Relaxed structures: P63/mmc Lu(0001) on Pm-3n W(111)

4 cells of Lu(0001) on 1 of W(111), with [2-1-10] along [10-1]; the film is strained by +1.8% and +1.8% in the plane and −0.9% along its normal. The learned potential PET-MAD placed the film on the substrate, for up to three pairs of terminations. DFT then relaxed up to 6 Å on each side of the interface, with the rest of the substrate held and the rest of the film rigid, and the same atoms of each slab alone.

The interface (Lu20W32), relaxed in r2SCAN+rVV10:
52
Lattice="7.1235 0 0 -3.5617 6.1691 0 0 0 38.4" pbc="T T F"
W 0.003 4.116 7.596
W 1.695 0.169 8.177
W 6.131 1.372 8.181
W 2.876 4.621 8.176
W 3.566 2.055 8.759
W 0.84 2.572 9.461
W -1.748 4.155 9.465
W 0.917 5.606 9.459
W 0.004 0.001 10.285
W 2.7 0.521 10.961
W 5.322 2.075 10.964
W 2.663 3.571 10.963
W 0.002 4.113 11.689
W 5.346 0 12.399
W 0.89 1.537 12.398
W 4.45 4.628 12.399
W 3.562 2.055 13.125
W -0.89 2.566 13.865
W 1.785 4.113 13.864
W -0.892 5.658 13.867
W 0.001 0 14.594
W 4.455 0.548 15.317
W 1.812 2.039 15.319
W 4.424 3.583 15.319
W 0.002 4.112 15.972
W -0.838 1.504 16.775
W 2.682 4.692 16.776
W -1.839 6.144 16.774
W 3.562 2.056 17.551
W 1.003 2.789 18.091
W -1.645 3.906 18.091
W 0.646 5.642 18.088
Lu 1.935 0.71 19.885
Lu 5.545 1.32 19.883
Lu 3.211 4.14 19.885
Lu 0.004 4.113 20.556
Lu 3.563 2.065 22.834
Lu 0.073 2.005 22.936
Lu -1.864 5.116 22.934
Lu 1.796 5.24 22.932
Lu 1.78 1.037 25.595
Lu 5.342 1.037 25.595
Lu -0.001 4.121 25.595
Lu 3.561 4.121 25.595
Lu -0.002 2.065 28.279
Lu 3.559 2.065 28.279
Lu -1.783 5.15 28.279
Lu 1.778 5.15 28.279
Lu 1.778 1.027 30.875
Lu 5.34 1.027 30.875
Lu -0.003 4.112 30.875
Lu 3.559 4.112 30.875

The strained slab of P63/mmc Lu(0001) alone (Lu20), relaxed in r2SCAN+rVV10:
20
Lattice="7.1235 0 0 -3.5617 6.1691 0 0 0 24" pbc="T T F"
Lu 1.785 1.036 6.647
Lu 5.347 1.036 6.647
Lu 0.004 4.12 6.647
Lu 3.566 4.12 6.647
Lu -0.005 2.072 9.293
Lu 3.557 2.072 9.293
Lu -1.786 5.156 9.293
Lu 1.776 5.156 9.293
Lu 1.785 1.038 12.002
Lu 5.347 1.038 12.002
Lu 0.004 4.122 12.002
Lu 3.566 4.122 12.002
Lu 0.003 2.067 14.686
Lu 3.564 2.067 14.686
Lu -1.778 5.151 14.686
Lu 1.783 5.151 14.686
Lu 1.783 1.028 17.283
Lu 5.344 1.028 17.283
Lu 0.002 4.113 17.283
Lu 3.564 4.113 17.283

The interface (Lu20W32), relaxed in r2SCAN+rVV10:
52
Lattice="7.1235 0 0 -3.5617 6.1691 0 0 0 35.84" pbc="T T F"
W 1.674 0.272 6.572
W 6.058 1.296 6.572
W 2.984 4.595 6.567
W 3.565 2.057 7.066
W 0.815 2.573 7.796
W -1.729 4.174 7.798
W 0.931 5.581 7.793
W 0.005 0 8.623
W 2.724 0.523 9.287
W 5.309 2.091 9.287
W 2.656 3.55 9.289
W 0.002 4.113 9.989
W 0.887 1.541 10.708
W -2.668 4.627 10.709
W 1.782 6.165 10.709
W 3.562 2.056 11.457
W -0.878 2.57 12.175
W 1.775 4.122 12.177
W -0.894 5.645 12.177
W 3.561 6.168 12.901
W 4.452 0.532 13.634
W 1.798 2.047 13.631
W 4.435 3.585 13.634
W -0.001 4.111 14.323
W -0.869 1.558 15.073
W 2.646 4.636 15.07
W -1.779 6.142 15.067
W 3.561 2.053 15.903
W 0.991 2.703 16.486
W -1.718 3.957 16.487
W 0.723 5.674 16.484
W -3.556 6.161 16.974
Lu 2.099 0.837 18.529
Lu 5.349 1.393 18.525
Lu 3.231 3.925 18.526
Lu -0.009 4.112 18.965
Lu 3.565 6.162 21.246
Lu 3.63 0.035 21.5
Lu 1.782 3 21.499
Lu 5.27 3.114 21.5
Lu 1.783 1.019 24.129
Lu 5.345 1.019 24.129
Lu 0.002 4.104 24.129
Lu 3.564 4.104 24.129
Lu 1.782 3.075 26.813
Lu 5.344 3.075 26.813
Lu 0.001 6.159 26.813
Lu 3.563 6.159 26.813
Lu 1.79 1.013 29.41
Lu 5.352 1.013 29.41
Lu 0.009 4.097 29.41
Lu 3.571 4.097 29.41
